Relaxed structures: I4/mcm RbN3(100) on P63/mmc MoTe2(0001)

1 cell of RbN3(100) on 4 of MoTe2(0001), with [010] along [1-100]; the film is strained by −1.8% and −3.6% in the plane and +4.6% along its normal. The learned potential PET-MAD placed the film on the substrate, for up to three pairs of terminations. DFT then relaxed up to 6 Å on each side of the interface, with the rest of the substrate held and the rest of the film rigid, and the same atoms of each slab alone.

The interface (16 Mo, 36 N, 12 Rb and 32 Te atoms), relaxed in r2SCAN+rVV10:
96
Lattice="0 6.1415 0 -7.0916 0 0 0 0 60.48" pbc="T T F"
Te -5.324 1.024 7.566
Te -1.778 1.024 7.566
Te -3.551 4.094 7.566
Te -0.005 4.094 7.566
Mo -3.553 2.048 9.355
Mo -0.007 2.048 9.355
Mo -5.326 5.119 9.355
Mo -1.78 5.119 9.355
Te -5.325 1.024 11.149
Te -1.779 1.024 11.149
Te -3.552 4.094 11.149
Te -0.006 4.094 11.149
Te -3.546 2.047 14.627
Te 0 2.047 14.627
Te -5.319 5.118 14.627
Te -1.773 5.118 14.627
Mo -5.319 1.024 16.422
Mo -1.773 1.024 16.422
Mo -3.546 4.094 16.422
Mo 0 4.094 16.422
Te -3.546 2.047 18.217
Te 0 2.047 18.217
Te -5.319 5.118 18.217
Te -1.773 5.118 18.217
Te -5.319 1.024 21.746
Te -1.773 1.024 21.746
Te -3.546 4.094 21.746
Te 0 4.094 21.746
Mo -3.546 2.047 23.542
Mo 0 2.047 23.542
Mo -5.319 5.118 23.542
Mo -1.773 5.118 23.542
Te -5.319 1.024 25.337
Te -1.773 1.024 25.337
Te -3.546 4.094 25.337
Te 0 4.094 25.337
Te -7.077 2.03 28.824
Te -3.528 2.03 28.824
Te -5.303 5.096 28.828
Te -1.757 5.106 28.835
Mo -5.302 1.008 30.618
Mo -1.757 1.02 30.627
Mo -7.076 4.069 30.62
Mo -3.529 4.069 30.62
Te -7.063 2.027 32.42
Te -3.541 2.027 32.421
Te -5.303 5.094 32.399
Te -1.756 5.108 32.407
N -5.3 0.821 35.289
N -1.742 2.617 35.294
Rb -7.07 4.786 36.016
Rb -3.531 4.775 36.001
N -5.285 1.701 36.059
N -1.769 1.727 36.053
N -1.794 0.827 36.821
N -5.272 2.592 36.837
N -1.769 3.977 38.325
N -5.287 5.561 38.333
Rb -7.077 1.696 39.097
Rb -3.53 1.697 39.221
N -5.303 4.779 39.212
N -1.756 4.755 39.208
N -5.318 3.994 40.088
N -1.743 5.536 40.087
N -5.55 1.028 41.48
N -1.517 2.359 41.477
N -5.302 1.695 42.421
N -1.76 1.699 42.425
Rb -3.527 4.766 42.361
Rb -7.075 4.764 42.486
N -2.003 1.036 43.37
N -5.054 2.361 43.364
N -5.063 5.43 44.748
N -2.004 4.099 44.75
Rb -7.073 1.695 45.632
N -5.306 4.769 45.695
N -1.756 4.766 45.692
Rb -3.529 1.693 45.757
N -5.549 4.106 46.641
N -1.508 5.432 46.634
N -5.55 1.028 48.021
N -1.517 2.359 48.018
N -1.641 1.629 48.928
N -5.419 1.766 48.923
Rb -3.529 4.769 48.923
Rb -7.075 4.766 49.026
N -1.76 0.891 49.836
N -5.293 2.506 49.828
N -1.797 3.912 51.312
N -5.275 5.63 51.321
Rb -7.07 1.707 52.149
Rb -3.521 1.688 52.118
N -5.279 4.748 52.11
N -1.766 4.79 52.104
N -5.286 3.879 52.888
N -1.735 5.654 52.888

The strained slab of I4/mcm RbN3(100) alone (36 N and 12 Rb atoms), relaxed in r2SCAN+rVV10:
48
Lattice="0 6.1415 0 -7.0916 0 0 0 0 30.72" pbc="T T F"
N -5.304 0.775 6.521
N -1.746 2.6 6.523
N -5.287 1.647 7.299
N -1.767 1.728 7.3
Rb -7.073 4.76 7.334
Rb -3.527 4.756 7.314
N -1.788 0.843 8.088
N -5.272 2.533 8.087
N -1.77 3.973 9.624
N -5.286 5.541 9.627
Rb -7.074 1.687 10.389
Rb -3.529 1.687 10.501
N -5.3 4.763 10.511
N -1.756 4.752 10.508
N -5.315 3.983 11.391
N -1.742 5.531 11.388
N -5.546 1.02 12.789
N -1.514 2.351 12.786
N -5.299 1.687 13.73
N -1.757 1.69 13.734
Rb -3.524 4.758 13.67
Rb -7.072 4.756 13.795
N -2 1.027 14.679
N -5.051 2.353 14.673
N -2.001 4.09 16.059
N -5.06 5.421 16.057
Rb -7.069 1.687 16.941
N -5.303 4.761 17.004
N -1.753 4.758 17.001
Rb -3.526 1.685 17.066
N -5.546 4.098 17.95
N -1.505 5.423 17.943
N -5.546 1.02 19.33
N -1.514 2.351 19.327
N -1.637 1.621 20.237
N -5.416 1.757 20.233
Rb -3.526 4.761 20.232
Rb -7.072 4.757 20.335
N -1.757 0.882 21.145
N -5.29 2.498 21.137
N -1.794 3.903 22.621
N -5.272 5.621 22.63
Rb -3.518 1.68 23.427
N -5.276 4.74 23.419
N -1.763 4.782 23.413
Rb -7.067 1.699 23.458
N -5.283 3.87 24.197
N -1.732 5.645 24.197
